Relaxed point defects in GeSb4Te7 (P-3m1)

Each is one defect in a periodic cell, named by the atoms that it adds and removes. Nearby atoms may have rearranged, and its site needn't be the most stable one. Unless it was free, the lattice is the bulk crystal's, which may come from another functional.

Br in place of one Te atom (BrGe7Sb28Te48, charge +1), relaxed in r2SCAN+rVV10:
84
Lattice="-8.5406 -7.3964 0 2.1351 -11.0946 0 -2.1351 -3.6982 24.0557" pbc="T T T"
Ge -4.28 -14.893 0.105
Ge -6.478 -11.03 0.119
Ge -2.048 -11.042 0.102
Te -6.412 -6.149 1.648
Te -6.418 -13.562 1.664
Te -2.139 -13.555 1.673
Te -4.286 -9.854 1.668
Te -0.018 -9.872 1.65
Te -2.149 -6.159 1.666
Te 0.004 -2.463 1.654
Sb -4.282 -12.331 3.646
Sb -6.389 -16.001 3.714
Sb -0.042 -12.318 3.73
Sb -6.412 -8.661 3.738
Sb -2.155 -8.623 3.675
Sb -4.268 -4.933 3.655
Sb -0.02 -4.943 3.668
Te -6.435 -18.473 5.387
Te -4.307 -14.773 5.366
Te -6.445 -11.086 5.379
Te -2.182 -11.081 5.378
Te -4.293 -7.38 5.377
Te -0.03 -7.384 5.369
Te -2.169 -3.696 5.37
Te -6.385 -13.562 8.349
Te -2.114 -13.568 8.349
Te 0.019 -9.872 8.345
Te -4.247 -17.262 8.356
Te -8.522 -9.867 8.351
Te -4.251 -9.865 8.352
Te -2.114 -6.17 8.35
Sb -6.406 -16.017 10.055
Sb -8.541 -12.319 10.063
Sb -4.268 -12.319 10.064
Sb 0.002 -12.319 10.061
Sb -6.407 -8.622 10.066
Sb -2.135 -8.618 10.061
Sb -4.268 -4.92 10.066
Te -6.409 -18.49 12.024
Te -4.275 -14.795 12.023
Te -6.407 -11.099 12.022
Te -2.135 -11.094 12.028
Te -4.27 -7.398 12.024
Te -0.001 -7.397 12.028
Te -2.134 -3.698 12.022
Sb -4.273 -17.264 14
Sb -6.412 -13.569 14.002
Sb -2.135 -13.567 13.988
Sb -8.541 -9.866 13.989
Sb -4.273 -9.871 13.986
Sb -0.004 -9.876 13.997
Sb -2.135 -6.174 13.992
Te -6.427 -16.022 15.714
Te -8.567 -12.317 15.705
Te -4.282 -12.317 15.706
Te -0.023 -12.328 15.705
Te -6.43 -8.631 15.709
Te -2.169 -8.626 15.705
Te -4.29 -4.927 15.704
Te -6.377 -18.523 18.65
Te -8.538 -14.8 18.642
Te -4.225 -14.79 18.633
Te -6.364 -11.146 18.694
Te -2.078 -11.076 18.706
Te -4.275 -7.405 18.7
Te -2.098 -3.709 18.678
Sb -8.564 -17.278 20.321
Sb -4.234 -17.276 20.289
Sb -6.396 -13.535 20.294
Sb -2.119 -13.584 20.386
Sb -8.549 -9.856 20.396
Sb -2.113 -6.142 20.381
Sb -4.267 -9.863 20.474
Te -8.537 -19.73 22.368
Br -6.394 -16.037 22.372
Te -2.13 -16.026 22.371
Te -8.528 -12.342 22.369
Te -4.271 -12.338 22.374
Te -6.404 -8.63 22.378
Te -2.132 -8.641 22.379
Ge -6.399 -11.092 24.026
Ge -2.147 -11.088 24.019
Ge -4.269 -7.411 24.036
Ge -2.139 -3.707 23.987

Br in place of one Te atom (BrGe7Sb28Te48, charge -1), loosely relaxed in r2SCAN+rVV10:
84
Lattice="-8.5406 -7.3964 0 2.1351 -11.0946 0 -2.1351 -3.6982 24.0557" pbc="T T T"
Ge -4.262 -7.398 0.001
Ge -0.002 -0.007 0.004
Te -6.417 -13.531 1.671
Te -2.136 -13.55 1.663
Te -4.275 -9.835 1.66
Te -0.012 -9.842 1.653
Te -6.412 -6.151 1.658
Te -2.137 -6.143 1.658
Te 0.004 -2.441 1.65
Sb -6.433 -16.038 3.654
Sb -4.288 -12.33 3.651
Sb -0.016 -12.329 3.656
Sb -6.425 -8.621 3.668
Sb -2.152 -8.628 3.668
Sb -4.287 -4.934 3.665
Sb -0.01 -4.932 3.669
Te -4.32 -14.769 5.34
Te -2.161 -11.075 5.346
Te -6.452 -18.464 5.36
Te -6.426 -11.072 5.361
Te -4.297 -7.377 5.37
Te -0.032 -7.357 5.363
Te -2.187 -3.672 5.357
Te -8.528 -9.961 8.196
Te -6.352 -6.174 8.19
Te -2.194 -13.587 8.301
Te -4.17 -9.948 8.304
Te -0.029 -9.821 8.261
Te -6.353 -13.577 8.364
Te -2.109 -6.176 8.376
Sb -6.381 -8.679 9.713
Sb -0.021 -12.409 9.803
Sb -6.443 -16.036 9.864
Sb -4.213 -4.94 10.042
Sb -8.527 -12.441 10.146
Sb -4.231 -12.352 10.249
Sb -2.212 -8.624 10.175
Br -6.402 -18.684 11.5
Te -2.146 -3.679 11.94
Te -8.498 -14.835 11.963
Te -6.429 -11.071 12.042
Te -2.026 -11.064 12.041
Te -4.369 -7.376 11.995
Te -4.269 -14.837 12.074
Sb -6.362 -13.435 13.924
Sb -4.114 -9.86 13.928
Sb -2.274 -6.239 13.949
Sb -2.173 -13.703 13.96
Sb -4.961 -17.435 14.201
Sb -8.59 -9.929 14.242
Sb -7.974 -17.342 14.276
Te -8.57 -12.335 15.67
Te -4.243 -12.281 15.655
Te -2.26 -8.575 15.701
Te -4.201 -4.913 15.675
Te -0.02 -12.3 15.839
Te -6.476 -8.662 15.776
Te -6.371 -15.778 16.081
Te -6.365 -18.479 18.684
Te -8.534 -14.769 18.696
Te -4.18 -14.772 18.691
Te -6.363 -11.095 18.682
Te -2.093 -11.071 18.672
Te -4.248 -7.376 18.683
Te -2.083 -3.689 18.692
Sb -4.244 -17.26 20.384
Sb -8.512 -17.248 20.383
Sb -6.381 -13.546 20.375
Sb -2.094 -13.536 20.387
Sb -8.529 -9.857 20.386
Sb -4.255 -9.844 20.368
Sb -2.141 -6.146 20.41
Te -8.513 -19.695 22.386
Te -6.402 -16.005 22.389
Te -2.134 -15.99 22.391
Te -8.528 -12.308 22.37
Te -4.254 -12.31 22.378
Te -6.39 -8.604 22.392
Te -2.13 -8.611 22.381
Ge -6.388 -18.487 24.04
Ge -8.539 -14.799 24.043
Ge -4.285 -14.783 24.052
Ge -2.133 -11.088 24.053
Ge -4.272 -7.393 24.051

Br in place of one Te atom (BrGe7Sb28Te48, charge +1), relaxed in HSE06:
84
Lattice="-8.5406 -7.3964 0 2.1351 -11.0946 0 -2.1351 -3.6982 24.0557" pbc="T T T"
Ge -4.268 -14.792 0.002
Ge -6.404 -11.093 -0.002
Ge -2.142 -11.09 0.002
Ge -8.539 -7.394 -0.002
Ge -4.268 -7.395 0
Ge -0.001 -7.398 -0.001
Te -6.413 -13.559 1.664
Te -2.144 -13.555 1.667
Te -4.28 -9.856 1.665
Te -0.008 -9.856 1.668
Te -6.413 -6.164 1.666
Te -2.142 -6.157 1.662
Te -0.01 -2.459 1.667
Sb -6.423 -16.025 3.634
Sb -4.284 -12.327 3.628
Sb -0.015 -12.33 3.638
Sb -6.422 -8.626 3.644
Sb -2.149 -8.625 3.634
Sb -4.284 -4.929 3.63
Sb -0.011 -4.93 3.63
Te -6.445 -18.478 5.297
Te -4.299 -14.774 5.29
Te -6.441 -11.09 5.294
Te -2.181 -11.077 5.29
Te -4.306 -7.378 5.294
Te -0.036 -7.384 5.291
Te -2.171 -3.69 5.29
Te -0.001 -9.859 8.344
Te -6.356 -6.152 8.347
Te -6.374 -13.613 8.419
Te -2.071 -13.532 8.427
Te -8.506 -9.895 8.353
Te -4.282 -9.851 8.412
Te -2.092 -6.168 8.417
Sb -6.376 -8.644 9.939
Sb -6.395 -16.003 9.952
Sb -0.013 -12.33 9.97
Sb -8.551 -12.333 10.102
Sb -2.121 -8.593 10.091
Sb -4.242 -4.942 10.1
Sb -4.266 -12.313 10.205
Br -6.398 -18.492 12.024
Te -4.269 -14.787 12.026
Te -6.395 -11.087 12.033
Te -2.133 -11.111 12.034
Te -4.258 -7.382 12.015
Te 0.003 -7.402 12.015
Te -2.124 -3.703 12.019
Sb -2.123 -6.177 13.84
Sb -6.38 -13.556 13.944
Sb -2.148 -13.551 13.95
Sb -4.266 -9.901 13.955
Sb -4.241 -17.253 14.076
Sb -8.537 -9.887 14.1
Sb -0.013 -9.848 14.106
Te -8.558 -12.277 15.631
Te -4.297 -12.325 15.633
Te -2.107 -8.641 15.633
Te -4.319 -4.962 15.621
Te -6.426 -15.994 15.696
Te -0.037 -12.339 15.701
Te -6.388 -8.634 15.7
Te -6.361 -18.504 18.755
Te -8.503 -14.801 18.76
Te -4.231 -14.809 18.761
Te -6.359 -11.112 18.758
Te -2.094 -11.11 18.756
Te -4.227 -7.411 18.766
Te -2.098 -3.72 18.76
Sb -8.524 -17.263 20.413
Sb -4.254 -17.257 20.422
Sb -6.391 -13.563 20.42
Sb -2.118 -13.561 20.42
Sb -8.519 -9.862 20.413
Sb -4.253 -9.864 20.422
Sb -2.121 -6.163 20.429
Te -8.525 -19.728 22.385
Te -6.393 -16.033 22.391
Te -2.124 -16.029 22.388
Te -8.526 -12.331 22.391
Te -4.255 -12.335 22.388
Te -6.393 -8.637 22.386
Te -2.123 -8.634 22.39
Ge -4.267 -7.399 24.052

Br in place of one Te atom (BrGe7Sb28Te48, charge -1), loosely relaxed in HSE06:
84
Lattice="-8.5406 -7.3964 0 2.1351 -11.0946 0 -2.1351 -3.6982 24.0557" pbc="T T T"
Ge -4.267 -7.414 0.006
Ge -0.004 -7.396 0
Ge -0.01 -0.013 0.015
Te -0.008 -9.824 1.65
Te 0.001 -2.428 1.648
Te -6.415 -13.522 1.662
Te -2.135 -13.531 1.659
Te -4.275 -9.826 1.656
Te -6.409 -6.137 1.655
Te -2.141 -6.135 1.651
Sb -6.43 -16.041 3.633
Sb -4.287 -12.332 3.638
Sb -0.012 -12.326 3.639
Sb -6.427 -8.62 3.64
Sb -2.159 -8.628 3.645
Sb -4.281 -4.929 3.641
Sb -0.01 -4.939 3.639
Te -6.446 -18.454 5.307
Te -4.312 -14.762 5.287
Te -6.437 -11.064 5.301
Te -2.166 -11.062 5.3
Te -4.299 -7.363 5.312
Te -0.037 -7.354 5.305
Te -2.178 -3.663 5.302
Te -8.514 -9.942 8.232
Te -6.353 -6.182 8.236
Te -2.175 -13.588 8.343
Te -4.182 -9.928 8.332
Te -0.023 -9.829 8.307
Te -6.359 -13.61 8.403
Te -2.112 -6.175 8.41
Sb -6.382 -8.669 9.703
Sb 0.008 -12.42 9.808
Sb -6.456 -16.057 9.861
Sb -4.18 -4.939 10.046
Sb -8.529 -12.505 10.162
Sb -2.244 -8.623 10.182
Sb -4.221 -12.372 10.271
Br -6.405 -18.692 11.513
Te -8.505 -14.838 11.938
Te -2.145 -3.685 11.912
Te -6.43 -11.119 12.043
Te -2.07 -11.054 12.016
Te -4.341 -7.371 11.983
Te -4.237 -14.807 12.06
Sb -2.182 -13.712 13.901
Sb -6.366 -13.409 13.889
Sb -4.103 -9.875 13.889
Sb -2.285 -6.235 13.924
Sb -4.99 -17.446 14.237
Sb -8.589 -9.907 14.219
Sb -7.95 -17.363 14.328
Te -8.547 -12.325 15.605
Te -4.242 -12.281 15.584
Te -4.169 -4.878 15.615
Te -6.502 -8.663 15.737
Te -2.316 -8.551 15.654
Te 0.01 -12.311 15.807
Te -6.377 -15.813 16.094
Te -2.089 -11.069 18.738
Te -6.364 -18.48 18.751
Te -8.528 -14.757 18.756
Te -4.192 -14.771 18.758
Te -6.357 -11.085 18.751
Te -4.246 -7.371 18.753
Te -2.079 -3.69 18.757
Sb -8.518 -17.255 20.413
Sb -4.254 -17.275 20.417
Sb -6.388 -13.55 20.406
Sb -2.106 -13.55 20.414
Sb -8.542 -9.861 20.42
Sb -4.258 -9.852 20.397
Sb -2.138 -6.154 20.438
Te -8.514 -19.686 22.388
Te -6.399 -15.996 22.395
Te -2.128 -15.985 22.397
Te -8.528 -12.301 22.382
Te -4.25 -12.304 22.382
Te -6.386 -8.598 22.397
Te -2.118 -8.6 22.392
Ge -6.389 -18.491 24.037
Ge -8.543 -14.807 24.047
Ge -4.283 -14.79 24.05
Ge -4.28 -7.401 24.052

One interstitial H atom (Ge7HSb28Te49, charge +1), loosely relaxed in r2SCAN+rVV10:
85
Lattice="-8.5406 -7.3964 0 2.1351 -11.0946 0 -2.1351 -3.6982 24.0557" pbc="T T T"
Ge -8.516 -7.404 0.001
Ge 0.015 -7.37 0.013
Ge -4.144 -14.711 0.074
Te -6.389 -13.549 1.669
Te -2.118 -13.541 1.67
Te 0.008 -9.851 1.659
Te -4.263 -9.849 1.667
Te -2.125 -6.151 1.665
Te -6.389 -6.145 1.66
Te 0.017 -2.455 1.671
Sb -6.381 -16.005 3.651
Sb -4.252 -12.304 3.675
Sb 0.051 -12.295 3.717
Sb -6.37 -8.611 3.666
Sb -2.119 -8.613 3.661
Sb -4.255 -4.918 3.665
Sb 0.023 -4.921 3.671
Te -4.289 -14.777 5.344
Te -0.013 -7.381 5.35
Te -6.404 -18.46 5.375
Te -6.424 -11.072 5.359
Te -2.144 -11.069 5.37
Te -4.283 -7.375 5.359
Te -2.149 -3.682 5.361
Te -6.419 -13.583 8.295
Te -2.137 -13.583 8.314
Te -8.558 -9.881 8.321
Te -4.278 -9.872 8.301
Te 0.002 -9.873 8.318
Te -6.398 -6.179 8.321
Te -2.139 -6.183 8.324
Sb -4.349 -12.361 9.947
Sb -6.429 -16.048 10.041
Sb -0.009 -12.337 10.022
Sb -6.44 -8.632 10.016
Sb -2.151 -8.625 10.009
Sb -4.305 -4.929 10.044
Sb -8.589 -12.338 10.052
Te -6.436 -18.505 11.983
Te -4.3 -14.801 11.995
Te -6.436 -11.11 12.004
Te -2.176 -11.115 12.031
Te -4.301 -7.412 12.007
Te -0.026 -7.416 11.993
Te -2.166 -3.71 11.996
Sb -0.189 -9.987 13.857
Sb -4.28 -17.275 13.972
Sb -2.189 -13.615 13.988
Sb -6.423 -13.546 13.983
Sb -8.576 -9.888 13.97
Sb -4.341 -9.869 13.984
Sb -2.153 -6.202 13.963
Te -6.463 -16.024 15.705
Te -8.586 -12.322 15.691
Te -4.316 -12.33 15.705
Te -0.076 -12.342 15.666
Te -2.197 -8.659 15.67
Te -6.466 -8.631 15.698
Te -4.305 -4.949 15.699
H -5.342 -15.426 17.17
Te -4.224 -14.808 18.643
Te -6.362 -18.503 18.669
Te -8.498 -14.788 18.667
Te -6.337 -11.103 18.678
Te -2.055 -11.089 18.701
Te -4.215 -7.409 18.685
Te -2.061 -3.68 18.699
Sb -4.239 -17.26 20.35
Sb -8.479 -17.204 20.373
Sb -6.37 -13.545 20.369
Sb -8.457 -9.849 20.378
Sb -4.214 -9.836 20.381
Sb -2.099 -6.127 20.383
Sb -1.951 -13.451 20.472
Te -8.526 -19.734 22.356
Te -6.367 -16.018 22.379
Te -2.109 -16.021 22.379
Te -8.505 -12.329 22.369
Te -4.242 -12.319 22.382
Te -6.365 -8.619 22.377
Te -2.098 -8.621 22.384
Ge -8.499 -14.77 24.041
Ge -4.23 -14.748 24.043
Ge -4.193 -7.359 24.048
Ge -6.358 -11.069 24.051

One interstitial H atom (Ge7HSb28Te49, charge -1), loosely relaxed in r2SCAN+rVV10:
85
Lattice="-8.5406 -7.3964 0 2.1351 -11.0946 0 -2.1351 -3.6982 24.0557" pbc="T T T"
Ge -4.297 -14.789 0.009
Ge 2.111 -11.079 0.005
Ge -4.291 -7.386 0.001
Ge -0.022 -7.389 -0.001
Te -6.422 -13.531 1.657
Te -2.15 -13.525 1.661
Te -4.286 -9.823 1.666
Te -0.011 -9.832 1.66
Te -6.412 -6.13 1.661
Te -2.148 -6.126 1.665
Te -0.008 -2.431 1.668
Sb -6.436 -16.012 3.666
Sb -4.296 -12.316 3.665
Sb -0.025 -12.325 3.664
Sb -6.428 -8.622 3.678
Sb -2.155 -8.618 3.658
Sb -4.293 -4.924 3.667
Sb -0.022 -4.924 3.665
Te -2.191 -11.058 5.349
Te -6.461 -18.456 5.364
Te -4.309 -14.752 5.36
Te -6.443 -11.051 5.371
Te -4.288 -7.358 5.365
Te -0.023 -7.368 5.358
Te -2.164 -3.669 5.364
Te -2.086 -13.546 8.249
Te -6.393 -6.215 8.244
Te -6.391 -13.513 8.304
Te -0.078 -9.904 8.265
Te -4.238 -9.801 8.335
Te -1.987 -6.212 8.294
Te -8.519 -9.869 8.355
Sb -6.351 -16.014 9.922
Sb -4.304 -4.92 9.895
Sb -4.278 -12.337 9.979
Sb -0.002 -12.3 9.992
Sb -8.607 -12.319 10.114
Sb -6.387 -8.686 10.079
Sb -2.075 -8.632 10.072
Te -4.249 -14.871 11.651
Te -6.42 -18.457 11.988
Te -8.443 -14.768 12.032
Te -6.365 -11.105 11.991
Te -2.147 -11.095 12.034
Te -4.277 -7.344 12.018
Te -2.214 -3.67 11.975
Sb -8.609 -9.879 13.904
Sb -0.056 -9.904 13.943
Sb -4.267 -9.757 13.918
Sb -2.036 -6.137 13.899
Sb -4.301 -17.268 13.981
H -4.307 -14.297 14.259
Sb -6.166 -13.578 14.321
Sb -2.459 -13.623 14.26
Te -6.475 -8.571 15.62
Te -2.144 -8.562 15.646
Te -8.608 -12.27 15.701
Te -0.017 -12.336 15.665
Te -4.257 -4.986 15.733
Te -6.477 -16.046 15.783
Te -4.284 -12 15.99
Te -6.382 -18.491 18.696
Te -8.521 -14.769 18.684
Te -4.246 -14.763 18.666
Te -6.419 -11.054 18.69
Te -2.064 -11.066 18.691
Te -4.245 -7.392 18.688
Te -2.113 -3.676 18.687
Sb -8.535 -17.235 20.394
Sb -4.282 -17.238 20.377
Sb -6.412 -13.54 20.379
Sb -2.14 -13.545 20.378
Sb -8.563 -9.845 20.403
Sb -4.275 -9.845 20.378
Sb -2.145 -6.141 20.387
Te -8.545 -19.687 22.395
Te -6.392 -15.99 22.384
Te -2.135 -15.997 22.387
Te -8.541 -12.306 22.392
Te -4.271 -12.302 22.386
Te -6.398 -8.594 22.379
Te -2.134 -8.606 22.384
Ge -8.56 -14.784 24.044
Ge -4.288 -14.781 24.049
Ge -4.291 -7.389 24.052

Sn in place of one Sb atom (Ge16Sb63SnTe112, charge -1), relaxed in r2SCAN+rVV10:
192
Lattice="17.0812 0 0 8.5406 14.7928 0 0 0 24.0557" pbc="T T T"
Ge 0.002 0.007 0.008
Ge 4.244 0.007 0.022
Ge 8.533 0 0.004
Ge 12.827 0.009 0.021
Ge 6.398 3.687 -0.002
Ge 10.671 3.687 -0.002
Ge 14.95 3.687 0.009
Ge 19.202 3.689 0.01
Ge 8.535 7.391 -0.002
Ge 12.812 7.391 -0.001
Ge 17.077 7.369 0.021
Ge 21.34 7.396 -0.002
Ge 10.677 11.093 0.001
Ge 14.936 11.087 0.006
Ge 19.214 11.09 0.005
Ge 23.479 11.095 -0.001
Te 2.144 1.215 1.652
Te 6.397 1.222 1.667
Te 10.664 1.222 1.667
Te 14.924 1.215 1.653
Te 4.26 4.922 1.674
Te 8.53 4.921 1.671
Te 12.803 4.92 1.674
Te 17.073 4.944 1.651
Te 6.394 8.621 1.672
Te 10.667 8.62 1.671
Te 14.939 8.623 1.668
Te 19.206 8.623 1.666
Te 8.532 12.321 1.674
Te 12.806 12.319 1.669
Te 17.072 12.321 1.673
Te 21.339 12.319 1.667
Sb 4.247 2.482 3.706
Sb 8.535 2.465 3.675
Sb 12.827 2.48 3.701
Sn 17.079 2.466 3.698
Sb 14.934 6.139 3.702
Sb 19.217 6.139 3.703
Sb 6.395 6.162 3.68
Sb 10.67 6.158 3.679
Sb 8.534 9.863 3.677
Sb 12.809 9.858 3.674
Sb 17.079 9.854 3.672
Sb 21.344 9.863 3.675
Sb 10.651 13.563 3.705
Sb 14.936 13.565 3.672
Sb 19.217 13.565 3.672
Sb 23.505 13.566 3.704
Te 2.165 3.718 5.412
Te 6.399 3.69 5.38
Te 10.652 3.688 5.378
Te 14.891 3.715 5.407
Te 8.525 7.387 5.377
Te 12.793 7.393 5.378
Te 17.064 7.376 5.386
Te 21.339 7.396 5.38
Te 10.666 11.077 5.377
Te 14.933 11.086 5.374
Te 19.201 11.088 5.376
Te 23.467 11.077 5.378
Te 8.526 14.737 5.407
Te 12.789 14.788 5.388
Te 17.067 14.785 5.375
Te 21.343 14.788 5.387
Te 2.141 1.24 8.333
Te 6.413 1.239 8.337
Te 10.681 1.24 8.336
Te 14.954 1.238 8.332
Te 4.29 4.943 8.342
Te 8.548 4.94 8.344
Te 12.802 4.943 8.343
Te 17.089 4.936 8.331
Te 6.415 8.635 8.343
Te 10.681 8.635 8.343
Te 14.951 8.635 8.335
Te 19.225 8.635 8.335
Te 8.545 12.312 8.342
Te 12.817 12.332 8.336
Te 17.088 12.334 8.336
Te 21.358 12.332 8.336
Sb 4.272 2.47 10.045
Sb 8.541 2.47 10.048
Sb 12.812 2.47 10.044
Sb 17.082 2.469 10.042
Sb 14.945 6.166 10.043
Sb 19.218 6.167 10.044
Sb 12.812 9.865 10.047
Sb 17.082 9.865 10.045
Sb 21.352 9.864 10.047
Sb 10.674 13.561 10.043
Sb 14.946 13.563 10.046
Sb 19.217 13.564 10.046
Sb 23.488 13.561 10.044
Sb 6.405 6.167 10.054
Sb 10.678 6.167 10.055
Sb 8.541 9.865 10.057
Te 4.268 0.002 12.026
Te 8.54 -0.001 12.03
Te 12.812 0.003 12.026
Te 17.081 0.003 12.026
Te 6.403 3.696 12.031
Te 10.675 3.695 12.031
Te 14.948 3.7 12.026
Te 19.214 3.7 12.027
Te 8.541 7.396 12.048
Te 12.815 7.399 12.029
Te 17.081 7.397 12.025
Te 21.347 7.398 12.03
Te 10.679 11.098 12.029
Te 14.95 11.098 12.028
Te 19.213 11.097 12.029
Te 23.482 11.097 12.029
Sb 2.134 1.233 14.011
Sb 6.405 1.232 14.014
Sb 10.674 1.232 14.015
Sb 14.946 1.233 14.011
Sb 4.27 4.931 14.013
Sb 8.54 4.931 14.014
Sb 12.81 4.931 14.013
Sb 17.081 4.932 14.012
Sb 6.406 8.629 14.013
Sb 10.674 8.628 14.012
Sb 14.946 8.631 14.013
Sb 19.215 8.631 14.014
Sb 8.54 12.326 14.013
Sb 12.812 12.327 14.013
Sb 17.08 12.328 14.016
Sb 21.35 12.327 14.014
Te 4.261 2.461 15.721
Te 8.532 2.457 15.724
Te 12.805 2.463 15.722
Te 17.074 2.462 15.722
Te 6.395 6.16 15.722
Te 10.67 6.159 15.722
Te 14.937 6.161 15.721
Te 19.208 6.161 15.721
Te 8.533 9.859 15.722
Te 12.804 9.859 15.722
Te 17.072 9.858 15.723
Te 21.341 9.859 15.723
Te 10.667 13.556 15.72
Te 14.937 13.557 15.723
Te 19.209 13.556 15.724
Te 23.48 13.556 15.721
Te 0.01 0.001 18.673
Te 4.276 -0.001 18.665
Te 12.821 0.002 18.668
Te 2.143 3.7 18.672
Te 6.411 3.701 18.67
Te 10.683 3.702 18.671
Te 14.956 3.702 18.674
Te 4.278 7.4 18.672
Te 8.548 7.398 18.671
Te 12.823 7.398 18.673
Te 17.091 7.397 18.669
Te 6.413 11.093 18.673
Te 10.688 11.095 18.673
Te 14.958 11.096 18.664
Te 19.223 11.097 18.668
Te 17.091 14.79 18.667
Sb 2.139 1.221 20.375
Sb 6.404 1.214 20.374
Sb 10.668 1.217 20.375
Sb 14.936 1.222 20.376
Sb 4.264 4.926 20.377
Sb 8.536 4.923 20.369
Sb 12.81 4.925 20.378
Sb 17.079 4.931 20.377
Sb 6.399 8.622 20.373
Sb 10.677 8.62 20.37
Sb 14.953 8.63 20.381
Sb 19.206 8.631 20.379
Sb 8.538 12.319 20.379
Sb 12.824 12.32 20.379
Sb 17.078 12.319 20.403
Sb 21.338 12.323 20.379
Te 4.274 2.465 22.374
Te 8.54 2.468 22.372
Te 12.808 2.467 22.373
Te 17.083 2.465 22.38
Te 6.404 6.161 22.382
Te 10.675 6.162 22.381
Te 14.943 6.165 22.373
Te 19.219 6.169 22.375
Te 8.542 9.86 22.381
Te 12.806 9.856 22.375
Te 17.08 9.868 22.367
Te 21.356 9.863 22.375
Te 10.678 13.554 22.373
Te 14.95 13.557 22.367
Te 19.21 13.558 22.365
Te 23.487 13.556 22.374

Cu in place of one Ge atom (CuGe6Sb28Te49, charge -1), relaxed in r2SCAN+rVV10:
84
Lattice="-8.5406 -7.3964 0 2.1351 -11.0946 0 -2.1351 -3.6982 24.0557" pbc="T T T"
Ge -4.299 -14.823 0
Ge -6.424 -11.079 0.008
Ge -2.12 -11.104 0.001
Cu -8.539 -7.396 0.009
Te 0.034 -9.892 1.631
Te -6.496 -6.213 1.584
Te -2.15 -6.163 1.647
Te -0.015 -2.369 1.597
Te -6.421 -13.553 1.657
Te -2.152 -13.556 1.665
Te -4.287 -9.865 1.658
Sb -6.402 -8.628 3.643
Sb -2.075 -8.642 3.572
Sb -4.335 -4.976 3.61
Sb -0.041 -4.864 3.58
Sb -6.436 -16.038 3.65
Sb -4.295 -12.324 3.651
Sb -0.034 -12.342 3.667
Te -6.436 -18.486 5.348
Te -4.315 -14.793 5.333
Te -6.474 -11.075 5.336
Te -2.176 -11.071 5.34
Te -4.306 -7.401 5.319
Te -0.03 -7.365 5.304
Te -2.193 -3.697 5.333
Te -6.38 -13.567 8.33
Te -2.114 -13.564 8.333
Te -8.525 -9.864 8.331
Te -4.253 -9.862 8.33
Te 0.02 -9.862 8.327
Te -6.383 -6.169 8.339
Te -2.114 -6.168 8.323
Sb -8.539 -12.319 10.043
Sb -4.271 -12.317 10.049
Sb 0.001 -12.312 10.048
Sb -2.132 -8.619 10.045
Sb -6.404 -16.019 10.054
Sb -6.408 -8.622 10.054
Sb -4.268 -4.919 10.051
Te -6.409 -18.493 12.029
Te -4.27 -14.792 12.027
Te -6.407 -11.099 12.025
Te -2.134 -11.092 12.028
Te -4.272 -7.398 12.027
Te -0.001 -7.397 12.027
Te -2.133 -3.699 12.025
Sb -4.273 -17.271 14.002
Sb -6.409 -13.571 14.009
Sb -2.133 -13.568 14
Sb -8.542 -9.877 14.006
Sb -4.27 -9.872 14.004
Sb -0.002 -9.872 14.011
Sb -2.136 -6.171 14
Te -6.427 -16.022 15.732
Te -8.563 -12.329 15.727
Te -4.289 -12.327 15.724
Te -0.018 -12.326 15.724
Te -6.427 -8.627 15.723
Te -2.161 -8.624 15.726
Te -4.293 -4.927 15.717
Te -6.357 -18.491 18.716
Te -8.52 -14.826 18.745
Te -4.244 -14.791 18.724
Te -6.377 -11.121 18.706
Te -2.079 -11.112 18.712
Te -4.238 -7.398 18.719
Te -2.115 -3.706 18.694
Sb -4.215 -17.21 20.442
Sb -2.152 -13.559 20.402
Sb -4.261 -9.863 20.398
Sb -8.521 -9.847 20.381
Sb -2.117 -6.149 20.402
Sb -8.513 -17.326 20.472
Sb -6.478 -13.547 20.475
Te -6.4 -16.03 22.403
Te -8.586 -12.298 22.42
Te -4.269 -12.326 22.39
Te -6.399 -8.632 22.386
Te -2.135 -8.639 22.389
Te -8.535 -19.824 22.453
Te -2.062 -15.98 22.464
Ge -6.433 -11.08 24.05
Ge -2.131 -11.112 24.039
Ge -4.261 -7.359 24.05
